Relaxed crystal structures

FeAlO3 (R32), relaxed in r2SCAN+U:
{"group": "R32", "cell": {"a": 4.927, "c": 13.335}, "sites": [["Fe", "6c", 0, 0, 0.1048], ["Al", "6c", 0, 0, 0.3968], ["O", "9d", 0.3233, 0, 0], ["O", "9e", 0.7093, 0, 0.5]]}
